Relaxed structures from a DFT study of interstitial Fe in GaN (P63mc)

They can include metastable forms and reference structures, such as a clean host or a free molecule. Learned potentials proposed many of the starting structures, and made any amorphous part.

A periodic cell (FeGa150N150, charge +3, net moment 5 μB), relaxed in DD-r2SCAN (18.4% exact exchange):
301
Lattice="15.8551 0 0 -7.9275 13.7309 0 0 0 15.4707" pbc="T T T"
Ga -0.002 1.831 0.002
Ga 3.171 1.82 0.003
Ga 6.341 1.82 0.003
Ga 9.513 1.831 0.002
Ga 12.683 1.838 0.003
Ga 1.563 4.545 0.015
Ga 4.756 4.53 0.011
Ga 7.949 4.545 0.015
Ga -1.592 4.573 0.003
Ga 11.104 4.573 0.003
Ga -3.172 7.322 0.002
Ga -0.039 7.32 0.015
Ga 9.551 7.32 0.015
Ga -4.748 10.075 0.003
Ga -1.595 10.075 0.003
Ga 1.544 10.093 0.011
Ga 7.967 10.093 0.011
Ga -6.333 12.82 0.003
Ga -0.01 12.82 0.003
Ga 3.154 12.851 0.015
Ga 6.358 12.851 0.015
Ga 3.03 7.242 0.135
Ga 6.481 7.242 0.135
Ga 4.756 10.231 0.135
N 0 1.831 1.942
N 3.171 1.835 1.941
N 6.341 1.835 1.941
N 9.512 1.831 1.942
N 12.683 1.83 1.944
N -1.586 4.577 1.944
N 4.756 4.591 1.936
N 11.097 4.577 1.944
N -3.172 7.323 1.942
N -4.761 10.068 1.941
N -1.583 10.068 1.941
N 1.597 10.063 1.936
N 7.915 10.063 1.936
N -6.346 12.813 1.941
N -3.172 12.816 1.937
N 0.002 12.813 1.941
N 1.584 4.578 1.951
N 7.927 4.578 1.951
N 0 7.322 1.951
N 3.163 7.319 2.003
N 6.349 7.319 2.003
N 9.512 7.322 1.951
N 4.756 10.078 2.003
N 3.171 12.816 1.951
N 6.34 12.816 1.951
Ga 1.584 0.916 2.579
Ga 4.756 0.913 2.578
Ga 7.928 0.916 2.579
Ga 11.097 0.925 2.586
Ga 14.27 0.925 2.586
Ga -0.009 3.656 2.586
Ga 3.166 3.656 2.588
Ga 6.346 3.656 2.588
Ga 9.52 3.656 2.586
Ga 12.683 3.662 2.582
Ga -1.595 6.404 2.586
Ga 1.552 6.389 2.626
Ga 4.756 6.393 2.628
Ga 7.96 6.389 2.626
Ga 11.106 6.404 2.586
Ga -3.172 9.153 2.579
Ga -0.008 9.153 2.588
Ga 3.157 9.162 2.628
Ga 6.355 9.162 2.628
Ga 9.519 9.152 2.588
Ga -4.755 11.901 2.578
Ga -1.588 11.901 2.578
Ga 1.583 11.907 2.588
Ga 4.756 11.938 2.626
Ga 7.929 11.907 2.588
N 1.584 0.916 4.519
N 4.756 0.915 4.517
N 7.928 0.916 4.519
N 11.098 0.916 4.525
N 14.269 0.916 4.525
N -0.001 3.662 4.525
N 3.172 3.664 4.526
N 6.34 3.664 4.526
N 9.513 3.662 4.525
N 12.683 3.662 4.523
N -1.586 6.407 4.525
N 1.583 6.407 4.549
N 7.929 6.407 4.549
N 11.098 6.407 4.525
N -3.172 9.153 4.519
N 0.002 9.154 4.526
N 9.509 9.154 4.526
N -4.757 11.9 4.517
N -1.587 11.9 4.517
N 1.586 11.897 4.526
N 4.756 11.903 4.549
N 7.925 11.897 4.526
N 4.756 6.408 4.552
N 3.171 9.154 4.552
N 6.341 9.154 4.552
Ga 0 1.831 5.158
Ga 3.171 1.825 5.152
Ga 6.341 1.825 5.152
Ga 9.512 1.831 5.158
Ga 12.683 1.833 5.16
Ga -1.588 4.576 5.16
Ga 1.58 4.568 5.167
Ga 4.756 4.567 5.172
Ga 7.931 4.568 5.167
Ga 11.1 4.576 5.16
Ga -3.172 7.324 5.158
Ga -0.01 7.324 5.167
Ga 3.165 7.32 5.183
Ga 6.346 7.32 5.183
Ga 9.522 7.324 5.167
Ga -4.753 10.073 5.152
Ga -1.591 10.073 5.152
Ga 1.576 10.074 5.172
Ga 4.756 10.075 5.183
Ga 7.935 10.074 5.172
Ga -6.338 12.818 5.152
Ga -3.172 12.816 5.153
Ga -0.006 12.818 5.152
Ga 3.165 12.824 5.167
Ga 6.347 12.824 5.167
N -0.001 1.831 7.101
N 3.17 1.827 7.094
N 6.341 1.827 7.094
N 9.513 1.831 7.101
N 12.683 1.832 7.103
N -1.587 4.577 7.103
N 1.582 4.576 7.108
N 4.756 4.573 7.116
N 7.93 4.576 7.108
N 11.098 4.577 7.103
N -3.172 7.323 7.101
N -0.003 7.321 7.108
N 3.17 7.323 7.129
N 6.341 7.323 7.129
N 9.514 7.321 7.108
N -4.754 10.071 7.094
N -1.589 10.071 7.094
N 1.582 10.071 7.116
N 4.756 10.069 7.129
N 7.93 10.071 7.116
N -6.339 12.817 7.094
N -3.172 12.816 7.096
N -0.004 12.817 7.094
N 3.171 12.818 7.108
N 6.341 12.818 7.108
Ga 1.584 0.916 7.727
Ga 4.756 0.913 7.727
Ga 7.927 0.916 7.727
Ga 11.098 0.922 7.735
Ga 14.269 0.922 7.735
Ga 3.161 3.65 7.724
Ga 6.351 3.65 7.724
Ga -0.006 3.659 7.735
Ga 9.518 3.659 7.735
Ga 12.683 3.662 7.734
Ga -1.591 6.404 7.735
Ga 1.575 6.402 7.736
Ga 4.756 6.399 7.737
Ga 7.937 6.402 7.736
Ga 11.103 6.404 7.735
Ga -3.172 9.153 7.727
Ga -0.016 9.152 7.724
Ga 3.163 9.158 7.737
Ga 6.349 9.158 7.737
Ga 9.527 9.152 7.724
Ga -4.755 11.902 7.727
Ga -1.589 11.902 7.727
Ga 1.579 11.914 7.724
Ga 4.756 11.912 7.736
Ga 7.932 11.914 7.724
N 1.582 0.917 9.673
N 4.756 0.915 9.674
N 7.929 0.917 9.673
N 11.099 0.917 9.682
N 14.268 0.917 9.682
N 3.157 3.649 9.669
N 6.355 3.649 9.669
N -0.003 3.662 9.682
N 9.514 3.662 9.682
N 12.683 3.662 9.68
N -1.587 6.406 9.682
N 1.584 6.407 9.693
N 4.756 6.394 9.71
N 7.928 6.407 9.693
N 11.099 6.406 9.682
N -0.018 9.148 9.669
N 9.53 9.148 9.669
N -3.172 9.151 9.673
N 3.158 9.161 9.71
N 6.353 9.161 9.71
N -4.757 11.9 9.674
N -1.587 11.9 9.674
N 1.581 11.918 9.669
N 4.756 11.902 9.693
N 7.931 11.918 9.669
Ga 4.756 4.52 10.249
Ga 1.536 10.098 10.249
Ga 7.976 10.098 10.249
Ga -0.001 1.831 10.307
Ga 3.167 1.817 10.303
Ga 6.344 1.817 10.303
Ga 9.512 1.831 10.307
Ga 12.683 1.835 10.309
Ga -1.59 4.575 10.309
Ga 1.578 4.568 10.307
Ga 7.933 4.568 10.307
Ga 11.101 4.575 10.309
Ga -3.172 7.323 10.307
Ga -0.012 7.323 10.307
Ga 3.161 7.318 10.274
Ga 6.351 7.318 10.274
Ga 9.524 7.323 10.307
Ga -4.744 10.074 10.303
Ga -1.6 10.074 10.303
Ga 4.756 10.08 10.274
Ga -6.332 12.825 10.303
Ga -3.172 12.816 10.304
Ga -0.011 12.825 10.303
Ga 3.165 12.826 10.307
Ga 6.346 12.826 10.307
N 4.756 4.467 12.213
N 1.49 10.124 12.213
N 8.022 10.124 12.213
N 0 1.83 12.255
N 3.167 1.815 12.251
N 6.344 1.815 12.251
N 9.511 1.83 12.255
N 12.683 1.83 12.256
N -1.586 4.577 12.256
N 1.591 4.581 12.26
N 7.92 4.581 12.26
N 11.097 4.577 12.256
N -3.172 7.324 12.255
N 0.006 7.327 12.26
N 3.198 7.339 12.292
N 6.313 7.339 12.292
N 9.505 7.327 12.26
N 4.756 10.037 12.292
N -4.742 10.074 12.251
N -1.601 10.074 12.251
N -6.331 12.826 12.251
N -3.172 12.816 12.251
N -0.013 12.826 12.251
N 3.171 12.808 12.26
N 6.341 12.808 12.26
Ga 4.756 6.231 12.687
Ga 3.017 9.242 12.687
Ga 6.495 9.242 12.687
Ga 1.583 0.916 12.889
Ga 4.756 0.907 12.886
Ga 7.928 0.916 12.889
Ga 11.099 0.925 12.887
Ga 14.268 0.925 12.887
Ga 3.141 3.618 12.889
Ga 6.371 3.618 12.889
Ga -0.01 3.658 12.887
Ga 9.522 3.658 12.887
Ga 12.683 3.662 12.89
Ga -1.594 6.402 12.887
Ga 1.561 6.394 12.901
Ga 7.95 6.394 12.901
Ga 11.106 6.402 12.887
Ga -3.172 9.152 12.889
Ga -0.053 9.15 12.889
Ga 9.565 9.15 12.889
Ga -4.75 11.904 12.886
Ga -1.593 11.904 12.886
Ga 1.562 11.948 12.889
Ga 4.756 11.927 12.901
Ga 7.95 11.948 12.889
Fe 4.756 8.239 14.032
N 1.583 0.916 14.834
N 4.756 0.918 14.831
N 7.929 0.916 14.834
N 11.097 0.923 14.832
N 14.269 0.923 14.832
N -0.007 3.658 14.832
N 3.169 3.672 14.832
N 6.342 3.672 14.832
N 9.518 3.658 14.832
N 12.683 3.662 14.833
N -1.593 6.405 14.832
N 1.551 6.388 14.843
N 7.961 6.388 14.843
N 11.104 6.405 14.832
N 4.756 6.466 14.812
N 0.008 9.148 14.832
N 3.22 9.125 14.812
N 6.291 9.125 14.812
N 9.504 9.148 14.832
N -3.172 9.152 14.834
N -4.759 11.899 14.831
N -1.584 11.899 14.831
N 1.594 11.896 14.832
N 4.756 11.94 14.843
N 7.917 11.896 14.832
Ga -3.172 12.816 15.468

A periodic cell (FeGa150N150, charge +2, net moment 4 μB), relaxed in DD-r2SCAN (18.4% exact exchange):
301
Lattice="15.8551 0 0 -7.9275 13.7309 0 0 0 15.4707" pbc="T T T"
Ga -0.001 1.831 0.002
Ga 3.172 1.821 0.004
Ga 6.342 1.822 0.003
Ga 9.512 1.833 0.002
Ga 12.683 1.837 0.003
Ga 1.568 4.548 0.011
Ga 4.757 4.544 0.01
Ga -1.592 4.575 0.003
Ga 7.939 4.558 0.01
Ga 11.1 4.576 0.002
Ga -3.173 7.322 0.002
Ga -0.028 7.32 0.012
Ga 9.535 7.322 0.01
Ga -4.749 10.073 0.003
Ga -1.591 10.073 0.003
Ga 1.561 10.083 0.008
Ga 7.956 10.085 0.01
Ga -6.334 12.819 0.004
Ga -0.006 12.818 0.003
Ga 3.159 12.841 0.012
Ga 6.358 12.844 0.011
Ga 3.073 7.237 0.111
Ga 6.424 7.275 0.084
Ga 4.782 10.197 0.111
N 0 1.831 1.944
N 3.171 1.832 1.944
N 6.342 1.832 1.943
N 9.512 1.831 1.943
N 12.683 1.831 1.944
N -1.586 4.577 1.944
N 4.756 4.581 1.943
N 7.926 4.577 1.949
N 11.097 4.578 1.944
N -3.172 7.323 1.943
N 9.512 7.324 1.949
N -4.758 10.069 1.943
N -1.583 10.068 1.943
N 1.592 10.065 1.941
N 7.923 10.068 1.943
N -6.343 12.814 1.944
N -3.17 12.815 1.94
N 0.002 12.813 1.943
N 1.584 4.575 1.95
N -0.001 7.322 1.951
N 3.164 7.315 1.995
N 6.344 7.322 1.982
N 4.76 10.079 1.995
N 3.171 12.816 1.951
N 6.342 12.817 1.95
Ga 1.585 0.916 2.58
Ga 4.757 0.913 2.578
Ga 7.928 0.916 2.579
Ga 11.097 0.923 2.584
Ga 14.27 0.923 2.585
Ga -0.007 3.657 2.585
Ga 3.168 3.656 2.587
Ga 6.345 3.657 2.586
Ga 9.516 3.659 2.583
Ga 12.682 3.662 2.581
Ga -1.593 6.405 2.584
Ga 1.56 6.392 2.616
Ga 4.76 6.394 2.615
Ga 7.946 6.397 2.607
Ga 11.102 6.406 2.583
Ga -3.171 9.153 2.579
Ga -0.004 9.153 2.586
Ga 3.162 9.159 2.612
Ga 6.355 9.157 2.615
Ga 9.518 9.154 2.586
Ga -4.754 11.901 2.578
Ga -1.587 11.901 2.578
Ga 1.584 11.904 2.586
Ga 4.757 11.929 2.616
Ga 7.93 11.905 2.587
N 1.584 0.916 4.521
N 4.756 0.915 4.519
N 7.928 0.916 4.52
N 11.098 0.917 4.524
N 14.268 0.917 4.525
N -0.002 3.661 4.525
N 3.171 3.663 4.527
N 6.341 3.663 4.526
N 9.513 3.662 4.524
N 12.683 3.662 4.523
N -1.587 6.407 4.524
N 1.583 6.406 4.544
N 4.756 6.407 4.545
N 7.928 6.407 4.539
N 11.098 6.407 4.524
N -3.171 9.153 4.52
N 0.002 9.154 4.527
N 3.171 9.153 4.543
N 6.342 9.154 4.545
N 9.511 9.154 4.526
N -4.756 11.9 4.519
N -1.586 11.9 4.518
N 1.586 11.898 4.527
N 4.756 11.903 4.544
N 7.926 11.899 4.527
Ga -0.001 1.831 5.158
Ga 3.171 1.826 5.154
Ga 6.341 1.827 5.153
Ga 9.512 1.832 5.158
Ga 12.683 1.833 5.159
Ga -1.588 4.576 5.159
Ga 1.581 4.57 5.165
Ga 4.756 4.57 5.168
Ga 7.93 4.573 5.163
Ga 11.099 4.577 5.159
Ga -3.172 7.323 5.158
Ga -0.008 7.323 5.164
Ga 3.168 7.321 5.176
Ga 6.345 7.321 5.175
Ga 9.518 7.323 5.163
Ga -4.754 10.071 5.153
Ga -1.589 10.072 5.152
Ga 1.581 10.072 5.168
Ga 4.757 10.073 5.176
Ga 7.933 10.073 5.168
Ga -6.339 12.817 5.154
Ga -3.171 12.815 5.153
Ga -0.004 12.817 5.152
Ga 3.167 12.822 5.164
Ga 6.346 12.822 5.165
N -0.001 1.831 7.102
N 3.17 1.827 7.096
N 6.341 1.828 7.096
N 9.513 1.832 7.101
N 12.683 1.832 7.103
N -1.587 4.577 7.103
N 1.582 4.576 7.106
N 4.756 4.574 7.112
N 7.929 4.578 7.106
N 11.098 4.577 7.103
N -3.172 7.323 7.101
N -0.003 7.32 7.105
N 3.17 7.324 7.123
N 6.341 7.323 7.12
N 9.512 7.321 7.106
N -4.755 10.071 7.096
N -1.59 10.071 7.094
N 1.583 10.07 7.114
N 4.756 10.069 7.123
N 7.929 10.071 7.112
N -6.34 12.817 7.096
N -3.171 12.815 7.097
N -0.004 12.818 7.094
N 3.172 12.819 7.105
N 6.341 12.819 7.106
Ga 1.584 0.916 7.729
Ga 4.756 0.913 7.728
Ga 7.927 0.916 7.728
Ga 11.098 0.921 7.735
Ga 14.268 0.92 7.735
Ga -0.005 3.66 7.735
Ga 3.163 3.653 7.726
Ga 6.349 3.653 7.725
Ga 9.515 3.661 7.735
Ga 12.683 3.662 7.734
Ga -1.591 6.405 7.735
Ga 1.577 6.403 7.735
Ga 4.757 6.402 7.737
Ga 7.932 6.405 7.739
Ga 11.1 6.406 7.735
Ga -3.172 9.153 7.728
Ga -0.014 9.151 7.721
Ga 3.166 9.156 7.74
Ga 6.348 9.156 7.737
Ga 9.523 9.152 7.725
Ga -4.755 11.901 7.728
Ga -1.588 11.901 7.728
Ga 1.581 11.913 7.721
Ga 4.756 11.909 7.735
Ga 7.931 11.911 7.726
N 1.583 0.917 9.674
N 4.756 0.915 9.675
N 7.929 0.918 9.673
N 11.098 0.918 9.681
N 14.268 0.918 9.681
N -0.003 3.662 9.681
N 3.159 3.651 9.67
N 6.353 3.651 9.67
N 9.513 3.663 9.681
N 12.682 3.662 9.68
N -1.588 6.406 9.681
N 1.582 6.405 9.688
N 4.758 6.396 9.7
N 7.924 6.41 9.693
N 11.097 6.407 9.681
N -0.019 9.147 9.666
N 9.527 9.149 9.67
N -3.173 9.151 9.673
N 3.161 9.159 9.712
N 6.353 9.158 9.7
N -4.756 11.901 9.675
N -1.586 11.9 9.675
N 1.581 11.92 9.666
N 4.757 11.904 9.688
N 7.93 11.915 9.67
Ga 1.537 10.097 10.244
Ga -0.001 1.831 10.309
Ga 3.168 1.82 10.305
Ga 6.344 1.821 10.304
Ga 9.512 1.832 10.309
Ga 12.683 1.835 10.311
Ga 4.756 4.533 10.261
Ga -1.59 4.575 10.311
Ga 1.58 4.569 10.309
Ga 7.93 4.572 10.31
Ga 11.099 4.576 10.311
Ga -3.173 7.323 10.309
Ga -0.009 7.321 10.308
Ga 3.165 7.309 10.287
Ga 6.344 7.322 10.301
Ga 9.518 7.323 10.31
Ga -4.747 10.072 10.304
Ga -1.599 10.072 10.304
Ga 4.765 10.081 10.287
Ga 7.965 10.091 10.261
Ga -6.335 12.823 10.305
Ga -3.172 12.816 10.306
Ga -0.009 12.825 10.304
Ga 3.168 12.824 10.308
Ga 6.346 12.824 10.309
N 4.756 4.47 12.215
N 1.483 10.128 12.204
N 8.02 10.123 12.215
N 0 1.83 12.256
N 3.168 1.814 12.252
N 6.345 1.814 12.251
N 9.511 1.832 12.256
N 12.683 1.831 12.257
N -1.587 4.577 12.257
N 1.588 4.575 12.26
N 7.92 4.581 12.26
N 11.096 4.578 12.257
N -3.173 7.324 12.256
N 0.003 7.325 12.259
N 3.185 7.32 12.279
N 6.311 7.341 12.292
N 9.505 7.327 12.26
N -4.741 10.075 12.251
N -1.601 10.074 12.251
N 4.766 10.059 12.279
N -6.329 12.826 12.252
N -3.171 12.815 12.252
N -0.012 12.827 12.251
N 3.171 12.811 12.259
N 6.344 12.814 12.26
Ga 3.016 9.243 12.659
Ga 4.757 6.222 12.773
Ga 6.503 9.246 12.773
Ga 1.584 0.916 12.891
Ga 4.756 0.907 12.888
Ga 7.928 0.917 12.891
Ga 11.099 0.925 12.889
Ga 14.268 0.925 12.889
Ga 3.144 3.619 12.892
Ga 6.367 3.619 12.892
Ga -0.009 3.658 12.889
Ga 9.517 3.661 12.89
Ga 12.682 3.663 12.891
Ga -1.594 6.403 12.889
Ga 1.566 6.394 12.901
Ga 7.938 6.402 12.903
Ga 11.101 6.404 12.89
Ga -0.051 9.149 12.891
Ga -3.172 9.152 12.891
Ga 9.562 9.153 12.892
Ga -4.75 11.904 12.888
Ga -1.592 11.903 12.888
Ga 1.564 11.946 12.891
Ga 4.759 11.923 12.901
Ga 7.95 11.944 12.892
Fe 4.662 8.293 13.94
N 1.584 0.916 14.836
N 4.757 0.915 14.833
N 7.929 0.915 14.836
N 11.097 0.921 14.834
N 14.269 0.923 14.834
N -0.007 3.657 14.834
N 3.169 3.662 14.835
N 6.343 3.662 14.834
N 9.515 3.66 14.834
N 12.682 3.663 14.835
N -1.592 6.406 14.834
N 1.556 6.388 14.845
N 4.759 6.412 14.824
N 7.948 6.396 14.844
N 11.101 6.406 14.834
N 0.005 9.15 14.833
N 3.186 9.145 14.838
N 6.339 9.15 14.824
N -3.17 9.153 14.836
N 9.513 9.152 14.834
N -4.757 11.899 14.833
N -1.583 11.898 14.833
N 1.591 11.898 14.833
N 4.759 11.935 14.845
N 7.926 11.902 14.835
Ga -3.17 12.815 15.469

A periodic cell (FeGa150N150, charge +1, net moment 3 μB), relaxed in DD-r2SCAN (18.4% exact exchange):
301
Lattice="15.8551 0 0 -7.9275 13.7309 0 0 0 15.4707" pbc="T T T"
Ga -0.001 1.831 0.001
Ga 3.17 1.833 0.001
Ga 6.342 1.831 0.001
Ga 9.512 1.827 0.003
Ga 12.684 1.827 0.003
Ga -1.583 4.573 0.007
Ga 1.586 4.576 0.001
Ga 4.754 4.576 0.001
Ga 7.924 4.572 0.007
Ga 11.098 4.56 0.022
Ga -3.163 7.318 0.017
Ga 0.005 7.323 0.007
Ga 3.17 7.324 0.001
Ga 6.336 7.323 0.007
Ga 9.504 7.318 0.017
Ga -4.757 10.079 0.017
Ga -1.571 10.078 0.022
Ga 1.588 10.071 0.003
Ga 4.752 10.071 0.003
Ga 7.912 10.078 0.022
Ga -6.345 12.82 0.007
Ga -3.169 12.82 0.007
Ga 0.003 12.818 0.003
Ga 3.17 12.816 0.001
Ga 6.338 12.818 0.003
N -0.002 1.83 1.944
N 3.17 1.831 1.943
N 6.342 1.83 1.944
N 9.513 1.83 1.945
N 12.683 1.83 1.945
N -1.586 4.576 1.949
N 1.585 4.577 1.943
N 4.755 4.577 1.943
N 7.927 4.576 1.949
N 0 7.324 1.949
N 3.17 7.324 1.944
N 6.341 7.324 1.949
N 1.586 10.07 1.945
N 4.755 10.07 1.945
N -6.343 12.816 1.949
N -3.171 12.816 1.949
N 0.001 12.816 1.945
N 3.17 12.816 1.945
N 6.34 12.816 1.945
N 11.098 4.574 1.957
N -3.171 7.323 1.956
N 9.512 7.323 1.956
N -4.757 10.07 1.956
N -1.584 10.071 1.957
N 7.924 10.071 1.957
Ga 1.585 0.918 2.577
Ga 4.756 0.918 2.577
Ga 7.927 0.915 2.579
Ga 11.098 0.914 2.579
Ga 14.269 0.915 2.579
Ga 0.002 3.66 2.577
Ga 3.17 3.662 2.577
Ga 6.339 3.66 2.577
Ga 9.51 3.657 2.582
Ga 12.685 3.657 2.582
Ga -1.583 6.406 2.584
Ga 1.587 6.406 2.577
Ga 4.753 6.406 2.577
Ga 7.924 6.406 2.584
Ga 11.098 6.406 2.586
Ga -3.17 9.155 2.586
Ga 0.004 9.155 2.582
Ga 3.17 9.154 2.579
Ga 6.336 9.155 2.582
Ga 9.511 9.155 2.586
Ga -4.757 11.904 2.584
Ga -1.583 11.904 2.582
Ga 1.586 11.901 2.579
Ga 4.755 11.901 2.579
Ga 7.924 11.904 2.582
N 1.585 0.918 4.519
N 4.756 0.918 4.519
N 7.927 0.915 4.523
N 11.098 0.915 4.523
N 14.268 0.915 4.523
N 0.002 3.66 4.519
N 3.17 3.662 4.52
N 6.339 3.66 4.519
N 9.513 3.659 4.524
N 12.683 3.659 4.524
N -1.584 6.407 4.529
N 1.587 6.406 4.519
N 4.753 6.406 4.519
N 7.925 6.407 4.529
N 11.098 6.407 4.533
N -3.171 9.154 4.533
N 0.002 9.156 4.524
N 3.17 9.155 4.523
N 6.339 9.156 4.524
N 9.512 9.154 4.533
N -4.757 11.903 4.529
N -1.584 11.901 4.524
N 1.585 11.901 4.523
N 4.755 11.901 4.523
N 7.924 11.901 4.524
Ga -1.584 4.569 5.148
Ga 7.925 4.569 5.148
Ga 0.007 7.325 5.148
Ga 6.334 7.325 5.148
Ga -6.348 12.821 5.148
Ga -3.166 12.821 5.148
Ga -0.001 1.83 5.152
Ga 3.17 1.832 5.152
Ga 6.342 1.83 5.152
Ga 9.513 1.828 5.156
Ga 12.683 1.828 5.156
Ga 1.586 4.576 5.152
Ga 4.755 4.576 5.152
Ga 11.098 4.571 5.154
Ga -3.169 7.322 5.156
Ga 3.17 7.324 5.152
Ga 9.51 7.322 5.156
Ga -4.757 10.073 5.156
Ga -1.581 10.072 5.154
Ga 1.587 10.071 5.156
Ga 4.753 10.071 5.156
Ga 7.922 10.072 5.154
Ga 0.002 12.817 5.156
Ga 3.17 12.816 5.156
Ga 6.339 12.817 5.156
N -0.002 1.83 7.097
N 3.17 1.832 7.098
N 6.343 1.83 7.097
N 9.513 1.829 7.102
N 12.683 1.829 7.102
N -1.584 4.565 7.092
N 1.585 4.577 7.098
N 4.755 4.577 7.098
N 7.924 4.565 7.092
N 11.098 4.572 7.102
N -3.164 7.319 7.112
N 0.011 7.327 7.092
N 3.17 7.325 7.097
N 6.329 7.327 7.092
N 9.505 7.319 7.112
N -4.757 10.078 7.112
N -1.582 10.072 7.102
N 1.586 10.071 7.102
N 4.755 10.071 7.102
N 7.923 10.072 7.102
N -6.352 12.824 7.092
N -3.162 12.824 7.092
N 0.001 12.816 7.102
N 3.17 12.816 7.101
N 6.339 12.816 7.102
Ga 1.583 0.923 7.729
Ga 4.758 0.923 7.729
Ga 7.927 0.915 7.732
Ga 11.098 0.914 7.733
Ga 14.269 0.915 7.732
Ga 0.005 3.656 7.729
Ga 3.17 3.662 7.731
Ga 6.336 3.656 7.729
Ga 9.51 3.657 7.731
Ga 12.685 3.657 7.731
Ga -1.558 6.392 7.691
Ga 1.592 6.406 7.729
Ga 4.749 6.406 7.729
Ga 7.899 6.392 7.691
Ga 11.098 6.399 7.718
Ga -3.164 9.159 7.718
Ga 0.005 9.155 7.731
Ga 3.17 9.154 7.732
Ga 6.336 9.155 7.731
Ga 9.505 9.159 7.718
Ga -4.757 11.932 7.691
Ga -1.583 11.904 7.731
Ga 1.587 11.901 7.733
Ga 4.754 11.901 7.733
Ga 7.923 11.904 7.731
N -1.507 6.362 9.642
N 7.847 6.362 9.642
N -4.757 11.992 9.642
N 1.582 0.93 9.674
N 4.758 0.93 9.674
N 7.926 0.916 9.678
N 11.098 0.915 9.679
N 14.269 0.916 9.678
N 0.01 3.652 9.674
N 3.17 3.662 9.676
N 6.33 3.652 9.674
N 9.509 3.66 9.68
N 12.687 3.66 9.68
N 1.599 6.403 9.674
N 4.742 6.403 9.674
N 11.098 6.395 9.679
N -3.161 9.16 9.679
N 0.003 9.152 9.68
N 3.17 9.153 9.678
N 6.338 9.152 9.68
N 9.502 9.16 9.679
N -1.586 11.905 9.68
N 1.585 11.901 9.679
N 4.755 11.901 9.679
N 7.927 11.905 9.68
Ga -3.036 7.245 10.207
Ga 9.377 7.245 10.208
Ga -4.757 10.226 10.207
Ga -0.002 1.83 10.313
Ga 3.17 1.837 10.312
Ga 6.342 1.83 10.313
Ga 9.513 1.824 10.312
Ga 12.683 1.824 10.312
Ga -1.568 4.542 10.315
Ga 7.909 4.542 10.315
Ga 1.59 4.574 10.312
Ga 4.751 4.574 10.312
Ga 11.098 4.559 10.317
Ga 0.039 7.325 10.315
Ga 3.17 7.324 10.313
Ga 6.301 7.325 10.315
Ga -1.57 10.078 10.317
Ga 1.59 10.073 10.312
Ga 4.75 10.073 10.312
Ga 7.911 10.078 10.317
Ga -6.364 12.849 10.315
Ga -3.15 12.849 10.315
Ga 0.005 12.819 10.312
Ga 3.17 12.816 10.313
Ga 6.336 12.819 10.312
Fe -4.757 8.239 11.313
N -0.002 1.83 12.258
N 3.17 1.832 12.256
N 6.342 1.83 12.258
N 9.512 1.826 12.257
N 12.684 1.826 12.257
N -1.582 4.57 12.257
N 1.585 4.577 12.256
N 4.755 4.577 12.256
N 7.923 4.57 12.257
N 11.098 4.55 12.262
N -3.142 7.306 12.285
N 0.007 7.323 12.257
N 3.17 7.324 12.258
N 6.334 7.323 12.257
N 9.482 7.306 12.285
N -4.757 10.104 12.285
N -1.563 10.083 12.262
N 1.589 10.071 12.257
N 4.751 10.071 12.257
N 7.904 10.083 12.262
N -6.347 12.822 12.257
N -3.168 12.822 12.257
N 0.003 12.819 12.257
N 3.17 12.816 12.257
N 6.337 12.819 12.257
Ga 1.584 0.924 12.896
Ga 4.757 0.924 12.896
Ga 7.927 0.915 12.894
Ga 11.098 0.913 12.894
Ga 14.269 0.915 12.894
Ga 9.503 3.646 12.899
Ga 12.693 3.646 12.899
Ga 0.006 3.657 12.896
Ga 3.17 3.662 12.892
Ga 6.335 3.657 12.896
Ga -1.558 6.392 12.906
Ga 1.592 6.404 12.896
Ga 4.748 6.404 12.896
Ga 7.899 6.392 12.906
Ga 0.018 9.154 12.899
Ga 3.17 9.154 12.894
Ga 6.323 9.154 12.899
Ga -4.757 11.933 12.906
Ga -1.577 11.916 12.899
Ga 1.587 11.902 12.894
Ga 4.753 11.902 12.894
Ga 7.918 11.916 12.899
Ga 11.098 6.326 12.959
Ga -3.101 9.195 12.959
Ga 9.441 9.195 12.959
N 1.585 0.916 14.838
N 4.756 0.916 14.838
N 7.927 0.916 14.836
N 11.098 0.915 14.837
N 14.269 0.916 14.836
N 0 3.661 14.838
N 3.17 3.662 14.835
N 6.341 3.661 14.838
N 9.511 3.661 14.841
N 12.684 3.661 14.841
N -1.582 6.405 14.844
N 1.586 6.407 14.838
N 4.755 6.407 14.838
N 7.923 6.405 14.844
N 0.001 9.154 14.841
N 3.17 9.154 14.836
N 6.34 9.154 14.841
N -4.757 11.905 14.844
N -1.586 11.902 14.841
N 1.585 11.9 14.837
N 4.756 11.9 14.837
N 7.927 11.902 14.841
N 11.098 6.4 14.871
N -3.165 9.158 14.871
N 9.506 9.158 14.871
